Relaxed structures: Fm-3m TiN(100) on Pbam PbZrO3(001)

8 cells of TiN(100) on 1 of PbZrO3(001), with [011] along [100]; the film is strained by −1.4% and −1.8% in the plane and +0.8% along its normal. The learned potential PET-MAD placed the film on the substrate, for up to three pairs of terminations. DFT then relaxed up to 6 Å on each side of the interface, with the rest of the substrate held and the rest of the film rigid, and the same atoms of each slab alone.

The strained slab of Fm-3m TiN(100) alone (48 N and 48 Ti atoms), relaxed in r2SCAN+rVV10:
96
Lattice="5.8805 0 0 0 11.8044 0 0 0 24" pbc="T T F"
N 1.474 1.473 6.634
N 4.415 1.473 6.634
N 1.474 4.424 6.634
N 4.415 4.424 6.634
N 1.474 7.375 6.634
N 4.415 7.375 6.634
N 1.474 10.326 6.634
N 4.415 10.326 6.634
Ti 0.004 2.948 6.819
Ti 2.945 2.948 6.819
Ti 0.004 5.899 6.819
Ti 2.944 5.899 6.819
Ti 0.004 8.85 6.819
Ti 2.945 8.85 6.819
Ti 0.004 11.802 6.819
Ti 2.945 11.801 6.819
Ti 1.475 1.473 8.843
Ti 4.415 1.473 8.843
N 0.004 2.948 8.802
N 2.945 2.948 8.802
Ti 1.474 4.424 8.843
Ti 4.415 4.424 8.843
N 0.004 5.899 8.802
N 2.945 5.899 8.802
Ti 1.475 7.375 8.843
Ti 4.415 7.375 8.843
N 0.004 8.851 8.802
N 2.945 8.851 8.802
Ti 1.474 10.326 8.843
Ti 4.415 10.326 8.842
N 0.004 11.802 8.802
N 2.945 11.802 8.802
Ti 0.005 2.949 10.898
Ti 2.945 2.949 10.899
Ti 0.005 5.9 10.899
Ti 2.945 5.9 10.899
Ti 0.005 8.851 10.898
Ti 2.945 8.851 10.899
Ti 0.005 11.802 10.898
Ti 2.945 11.802 10.899
N 1.475 1.473 10.967
N 4.415 1.473 10.967
N 1.475 4.424 10.966
N 4.415 4.424 10.966
N 1.475 7.375 10.967
N 4.415 7.375 10.966
N 1.475 10.326 10.966
N 4.415 10.326 10.966
N 0.005 2.948 13.05
N 2.945 2.948 13.05
N 0.005 5.899 13.05
N 2.945 5.899 13.05
N 0.005 8.85 13.05
N 2.945 8.85 13.05
N 0.005 11.801 13.05
N 2.945 11.801 13.05
Ti 1.474 1.474 13.083
Ti 4.415 1.474 13.083
Ti 1.474 4.425 13.083
Ti 4.415 4.425 13.083
Ti 1.474 7.376 13.083
Ti 4.415 7.376 13.083
Ti 1.474 10.327 13.083
Ti 4.415 10.327 13.083
N 1.474 1.472 15.192
N 4.414 1.472 15.192
Ti 0.002 2.947 15.169
Ti 2.942 2.947 15.169
N 1.474 4.423 15.192
N 4.414 4.423 15.192
Ti 0.002 5.898 15.169
Ti 2.942 5.898 15.169
N 1.474 7.374 15.192
N 4.414 7.374 15.192
Ti 0.002 8.849 15.169
Ti 2.942 8.849 15.169
N 1.474 10.325 15.192
N 4.414 10.325 15.192
Ti 0.002 11.8 15.169
Ti 2.942 11.8 15.169
Ti 1.474 1.471 17.188
Ti 4.415 1.471 17.188
Ti 1.474 4.422 17.188
Ti 4.415 4.422 17.188
Ti 1.474 7.373 17.188
Ti 4.415 7.373 17.188
Ti 1.474 10.325 17.188
Ti 4.415 10.325 17.188
N 0.005 2.949 17.389
N 2.945 2.949 17.389
N 0.005 5.9 17.389
N 2.945 5.9 17.389
N 0.005 8.851 17.389
N 2.945 8.851 17.389
N 0.005 11.802 17.389
N 2.945 11.802 17.389

The interface (48 N, 72 O, 24 Pb, 48 Ti and 24 Zr atoms), relaxed in r2SCAN+rVV10:
216
Lattice="5.8805 0 0 0 11.8044 0 0 0 50.4" pbc="T T F"
Pb 1.123 1.361 7.402
Pb 4.069 4.543 7.41
Pb 1.805 7.257 7.417
Pb 4.75 10.448 7.416
O 4.814 0.945 7.54
O 1.878 4.953 7.541
O 3.997 6.843 7.543
O 1.06 10.867 7.542
O 0.334 2.697 9.222
O 3.272 3.201 9.221
O 2.614 8.608 9.222
O 5.556 9.095 9.217
Zr 4.384 1.483 9.507
Zr 1.443 4.419 9.508
Zr 4.435 7.383 9.506
Zr 1.496 10.324 9.507
O 5.875 5.896 9.575
O 2.944 11.802 9.578
O 2.935 5.903 10.045
O 5.878 11.8 10.047
Pb 1.174 1.439 11.582
O 4.551 1.85 11.57
O 1.608 4.05 11.57
Pb 4.113 4.468 11.582
Pb 1.763 7.347 11.584
O 4.275 7.749 11.569
O 1.337 9.956 11.57
Pb 4.701 10.369 11.584
O 0 0 13.234
O 2.94 5.902 13.234
O 2.94 0 13.441
O 0 5.902 13.441
Zr 4.36 1.469 13.621
Zr 1.42 4.433 13.621
Zr 4.46 7.371 13.621
Zr 1.52 10.335 13.621
O 0.182 2.816 13.886
O 3.122 3.086 13.886
O 2.759 8.718 13.886
O 5.699 8.989 13.886
O 4.705 1.11 15.672
Pb 1.231 1.52 15.672
Pb 4.172 4.382 15.672
O 1.764 4.792 15.672
O 4.116 7.013 15.672
Pb 1.709 7.422 15.672
Pb 4.649 10.284 15.672
O 1.176 10.694 15.672
O 0.182 2.816 17.458
O 3.122 3.086 17.458
O 2.759 8.718 17.458
O 5.699 8.989 17.458
Zr 4.36 1.469 17.724
Zr 1.42 4.433 17.724
Zr 4.46 7.371 17.724
Zr 1.52 10.335 17.724
O 2.94 0 17.904
O 0 5.902 17.904
O 0 0 18.111
O 2.94 5.902 18.111
Pb 1.189 1.45 19.769
O 4.562 1.858 19.769
O 1.622 4.045 19.769
Pb 4.129 4.452 19.769
Pb 1.752 7.352 19.769
O 4.259 7.76 19.769
O 1.319 9.947 19.769
Pb 4.692 10.354 19.769
O 0 0 21.427
O 2.94 5.902 21.427
O 2.94 0 21.634
O 0 5.902 21.634
Zr 4.36 1.469 21.814
Zr 1.42 4.433 21.814
Zr 4.46 7.371 21.814
Zr 1.52 10.335 21.814
O 0.182 2.816 22.079
O 3.122 3.086 22.079
O 2.759 8.718 22.079
O 5.699 8.989 22.079
O 4.705 1.11 23.865
Pb 1.231 1.52 23.865
Pb 4.172 4.382 23.865
O 1.764 4.792 23.865
O 4.116 7.013 23.865
Pb 1.709 7.422 23.865
Pb 4.649 10.284 23.865
O 1.176 10.694 23.865
O 0.142 2.885 25.626
O 3.09 3.025 25.635
O 2.636 8.625 25.766
O 5.579 9.08 25.766
Zr 4.41 1.476 25.926
Zr 1.464 4.422 25.921
Zr 4.469 7.298 25.915
Zr 1.528 10.414 25.917
O 0.144 6.019 26.073
O 3.089 11.683 26.07
O 0.09 0.065 26.302
O 3.031 5.836 26.295
Pb 1.754 7.472 27.834
Pb 4.697 10.24 27.846
O 4.538 1.822 27.977
O 1.621 4.087 27.976
O 4.253 7.724 27.953
O 1.316 9.979 27.953
Pb 4.105 4.332 28.215
Pb 1.19 1.566 28.275
O 0.004 0.02 30.018
Zr 4.339 1.44 30.047
Zr 1.399 4.471 30.048
O 2.945 5.882 30.025
Zr 4.418 7.412 30.021
Zr 1.479 10.287 30.023
O 2.885 0.01 30.089
O 0.018 2.907 30.142
O 2.945 2.988 30.147
O 5.831 5.899 30.099
O 2.899 8.824 30.201
O 5.835 8.883 30.198
N 4.387 1.473 32.23
N 1.447 4.431 32.23
N 4.388 7.379 32.23
N 1.448 10.326 32.23
Ti 5.86 -0.001 32.289
N 1.45 1.474 32.34
Ti 5.866 2.945 32.284
Ti 2.926 2.958 32.283
N 4.391 4.428 32.339
Ti 2.921 5.902 32.293
Ti 5.854 5.906 32.305
N 1.447 7.374 32.348
Ti 2.914 8.848 32.295
Ti 5.854 8.857 32.294
N 4.387 10.334 32.346
Ti 2.913 11.802 32.301
Ti 4.39 1.474 34.319
Ti 1.45 4.428 34.322
Ti 4.388 7.377 34.335
Ti 1.447 10.331 34.332
N 2.918 0.001 34.404
N 5.859 0.001 34.397
N 5.86 2.95 34.4
N 2.919 2.952 34.4
N 2.92 5.901 34.399
N 5.858 5.902 34.405
N 2.918 8.853 34.407
N 5.858 8.854 34.407
Ti 1.449 1.478 34.455
Ti 4.39 4.423 34.455
Ti 1.448 7.378 34.457
Ti 4.388 10.33 34.457
Ti 2.919 0.002 36.52
Ti 5.859 0.001 36.52
N 4.39 1.475 36.526
Ti 2.92 2.951 36.522
Ti 5.859 2.95 36.522
N 1.45 4.426 36.527
Ti 2.919 5.901 36.52
Ti 5.86 5.901 36.519
N 4.389 7.376 36.532
Ti 2.918 8.854 36.521
Ti 5.859 8.854 36.521
N 1.449 10.331 36.531
N 1.449 1.476 36.568
N 4.389 4.426 36.567
N 1.449 7.378 36.568
N 4.389 10.329 36.569
N 2.92 0 38.655
N 5.86 0 38.655
Ti 1.449 1.476 38.688
Ti 4.389 1.476 38.688
N 2.92 2.951 38.655
N 5.86 2.951 38.655
Ti 1.449 4.428 38.688
Ti 4.389 4.428 38.688
N 2.92 5.902 38.655
N 5.86 5.902 38.655
Ti 1.449 7.379 38.688
Ti 4.389 7.379 38.688
N 2.92 8.853 38.655
N 5.86 8.853 38.655
Ti 1.449 10.33 38.688
Ti 4.389 10.33 38.688
N 1.449 1.474 40.797
N 4.389 1.474 40.797
Ti 2.917 2.95 40.774
Ti 5.857 2.95 40.774
N 1.449 4.426 40.797
N 4.389 4.426 40.797
Ti 2.917 5.901 40.774
Ti 5.857 5.901 40.774
N 1.449 7.377 40.797
N 4.389 7.377 40.797
Ti 2.917 8.852 40.774
Ti 5.857 8.852 40.774
N 1.449 10.328 40.797
N 4.389 10.328 40.797
Ti 2.917 11.803 40.774
Ti 5.857 11.803 40.774
Ti 1.449 1.474 42.793
Ti 4.389 1.474 42.793
Ti 1.449 4.425 42.793
Ti 4.389 4.425 42.793
Ti 1.449 7.376 42.793
Ti 4.389 7.376 42.793
Ti 1.449 10.327 42.793
Ti 4.389 10.327 42.793
N 2.92 0 42.994
N 5.86 0 42.994
N 2.92 2.951 42.994
N 5.86 2.951 42.994
N 2.92 5.902 42.994
N 5.86 5.902 42.994
N 2.92 8.854 42.994
N 5.86 8.854 42.994

The interface (48 N, 72 O, 24 Pb, 48 Ti and 24 Zr atoms), relaxed in r2SCAN+rVV10:
216
Lattice="5.8805 0 0 0 11.8044 0 0 0 50.4" pbc="T T F"
O 0.055 2.835 7.312
O 2.994 3.064 7.313
O 2.888 8.742 7.31
O 5.832 8.959 7.3
O 2.938 0.002 7.586
Zr 4.312 1.585 7.614
Zr 1.372 4.317 7.616
O 5.872 5.895 7.592
Zr 4.505 7.492 7.614
Zr 1.564 10.216 7.617
O 2.937 5.903 7.897
O 0.001 11.802 7.896
Pb 1.255 1.322 9.412
Pb 4.201 4.589 9.409
Pb 1.68 7.224 9.421
Pb 4.617 10.495 9.428
O 4.401 1.775 9.553
O 1.453 4.12 9.555
O 4.426 7.681 9.554
O 1.484 10.019 9.556
O 2.937 5.905 11.148
O 0.002 0 11.151
O 5.878 5.901 11.49
O 2.945 11.802 11.487
Zr 4.368 1.481 11.63
Zr 1.427 4.426 11.629
Zr 4.452 7.381 11.629
Zr 1.513 10.328 11.63
O 0.182 2.816 11.887
O 3.122 3.086 11.887
O 2.759 8.718 11.887
O 5.699 8.989 11.887
O 4.705 1.11 13.673
Pb 1.231 1.52 13.673
Pb 4.172 4.382 13.673
O 1.764 4.792 13.673
O 4.116 7.013 13.673
Pb 1.709 7.422 13.673
Pb 4.649 10.284 13.673
O 1.176 10.694 13.673
O 0.182 2.816 15.459
O 3.122 3.086 15.459
O 2.759 8.718 15.459
O 5.699 8.989 15.459
Zr 4.36 1.469 15.724
Zr 1.42 4.433 15.724
Zr 4.46 7.371 15.724
Zr 1.52 10.335 15.724
O 2.94 0 15.904
O 0 5.902 15.904
O 0 0 16.111
O 2.94 5.902 16.111
Pb 1.189 1.45 17.769
O 4.562 1.858 17.769
O 1.622 4.045 17.769
Pb 4.129 4.452 17.769
Pb 1.752 7.352 17.769
O 4.259 7.76 17.769
O 1.319 9.947 17.769
Pb 4.692 10.354 17.769
O 0 0 19.427
O 2.94 5.902 19.427
O 2.94 0 19.634
O 0 5.902 19.634
Zr 4.36 1.469 19.814
Zr 1.42 4.433 19.814
Zr 4.46 7.371 19.814
Zr 1.52 10.335 19.814
O 0.182 2.816 20.08
O 3.122 3.086 20.08
O 2.759 8.718 20.08
O 5.699 8.989 20.08
O 4.705 1.11 21.866
Pb 1.231 1.52 21.866
Pb 4.172 4.382 21.866
O 1.764 4.792 21.866
O 4.116 7.013 21.866
Pb 1.709 7.422 21.866
Pb 4.649 10.284 21.866
O 1.176 10.694 21.866
O 0.182 2.816 23.651
O 3.122 3.086 23.651
O 2.759 8.718 23.651
O 5.699 8.989 23.651
Zr 4.36 1.469 23.917
Zr 1.42 4.433 23.917
Zr 4.46 7.371 23.917
Zr 1.52 10.335 23.917
O 2.94 0 24.097
O 0 5.902 24.097
O 0 0 24.304
O 2.94 5.902 24.304
Pb 1.137 1.478 25.943
Pb 4.162 4.33 25.943
Pb 1.785 7.431 25.918
O 1.385 9.95 25.948
Pb 4.659 10.308 25.92
O 4.578 1.911 25.958
O 1.595 4.135 25.984
O 4.23 7.658 25.993
O 3.188 11.597 27.27
O 5.878 0.015 27.681
O 5.82 5.821 27.884
Zr 4.276 1.357 28.025
O 2.825 6.076 28
Zr 4.54 7.342 28.011
Zr 1.63 10.477 27.994
O 3.184 3.195 28.058
Zr 1.478 4.404 28.065
O 2.891 8.862 28.196
O 5.858 8.944 28.167
O 0.094 2.864 28.257
Pb 1.878 7.375 29.736
Pb 1.715 1.256 29.797
Pb 4.639 4.011 29.786
Pb 4.719 9.977 29.822
O 4.236 7.605 30.142
O 1.234 10.548 30.137
O 4.269 1.68 30.151
O 1.37 4.687 30.155
Ti 1.316 4.695 32.08
Ti 1.288 10.585 32.144
Ti 4.23 1.712 32.207
N 2.76 0.25 32.349
N 5.7 3.229 32.34
N 2.755 6.163 32.344
Ti 4.237 7.615 32.28
N 2.748 9.122 32.345
N 5.692 9.12 32.324
N 5.686 0.255 32.375
N 2.762 3.23 32.367
N 5.71 6.158 32.361
Ti 1.268 1.76 32.462
Ti 4.229 4.709 32.531
Ti 1.267 7.649 32.531
Ti 4.206 10.612 32.542
N 4.226 1.744 34.415
N 1.289 4.692 34.441
N 4.227 7.644 34.421
N 1.285 10.597 34.427
Ti 2.743 0.278 34.488
Ti 5.704 0.277 34.492
N 1.285 1.748 34.504
Ti 2.75 3.214 34.483
Ti 5.706 3.217 34.487
N 4.227 4.689 34.501
Ti 2.751 6.166 34.495
Ti 5.706 6.161 34.503
N 1.286 7.646 34.499
Ti 2.749 9.125 34.493
Ti 5.695 9.127 34.492
N 4.223 10.603 34.503
N 2.758 0.268 36.625
N 5.698 0.267 36.628
Ti 1.289 1.742 36.574
Ti 4.229 1.743 36.586
N 2.759 3.22 36.626
N 5.699 3.219 36.625
Ti 1.289 4.693 36.599
Ti 4.23 4.697 36.571
N 2.756 6.169 36.627
N 5.701 6.169 36.63
Ti 1.288 7.646 36.569
Ti 4.229 7.644 36.574
N 2.756 9.123 36.626
N 5.7 9.122 36.624
Ti 1.286 10.601 36.591
Ti 4.227 10.595 36.571
N 1.289 1.743 38.719
N 4.229 1.743 38.719
N 1.289 4.694 38.719
N 4.229 4.694 38.719
N 1.289 7.645 38.719
N 4.229 7.645 38.719
N 1.289 10.596 38.719
N 4.229 10.596 38.719
Ti 2.758 0.269 38.752
Ti 5.699 0.269 38.752
Ti 2.758 3.22 38.752
Ti 5.699 3.22 38.752
Ti 2.758 6.171 38.752
Ti 5.699 6.171 38.752
Ti 2.758 9.122 38.752
Ti 5.699 9.122 38.752
Ti 1.286 1.742 40.839
Ti 4.226 1.742 40.839
Ti 1.286 4.693 40.839
Ti 4.226 4.693 40.839
Ti 1.286 7.644 40.839
Ti 4.226 7.644 40.839
Ti 1.286 10.595 40.839
Ti 4.226 10.595 40.839
N 2.758 0.267 40.861
N 5.698 0.267 40.861
N 2.758 3.218 40.861
N 5.698 3.218 40.861
N 2.758 6.169 40.861
N 5.698 6.169 40.861
N 2.758 9.12 40.861
N 5.698 9.12 40.861
Ti 2.758 0.266 42.858
Ti 5.699 0.266 42.858
Ti 2.758 3.217 42.858
Ti 5.699 3.217 42.858
Ti 2.758 6.168 42.858
Ti 5.699 6.168 42.858
Ti 2.758 9.119 42.858
Ti 5.699 9.119 42.858
N 1.289 1.744 43.058
N 4.229 1.744 43.058
N 1.289 4.695 43.058
N 4.229 4.695 43.058
N 1.289 7.646 43.058
N 4.229 7.646 43.058
N 1.289 10.597 43.058
N 4.229 10.597 43.058
